Relaxed crystal structures

ZrPd2Al5 (I4/mmm), relaxed in r2SCAN:
{"group": "I4/mmm", "cell": {"a": 4.097, "c": 15.036}, "sites": [["Zr", "2a", 0, 0, 0], ["Pd", "4e", 0, 0, 0.2369], ["Al", "2b", 0, 0, 0.5], ["Al", "8g", 0, 0.5, 0.139]]}
